Relaxed crystal structures

Zr3Rh2IrBi3 (Imm2), relaxed in r2SCAN+rVV10:
{"group": "Imm2", "cell": {"a": 4.524, "b": 13.567, "c": 6.399}, "sites": [["Ir", "2a", 0, 0, 0], ["Rh", "4d", 0, 0.3332, -0.0019], ["Zr", "2b", 0, 0.5, 0.251], ["Zr", "4d", 0, 0.1666, 0.2476], ["Bi", "2b", 0, 0.5, 0.7535], ["Bi", "4d", 0, 0.1677, 0.7463]]}

Ti3RhIr2Bi3 (Imm2), relaxed in r2SCAN+rVV10:
{"group": "Imm2", "cell": {"a": 4.408, "b": 13.224, "c": 6.235}, "sites": [["Rh", "2a", 0, 0, 0], ["Ir", "4d", 0, 0.3338, 0.0011], ["Ti", "2b", 0, 0.5, 0.2456], ["Ti", "4d", 0, 0.1674, 0.2533], ["Bi", "2b", 0, 0.5, 0.7438], ["Bi", "4d", 0, 0.1653, 0.7541]]}
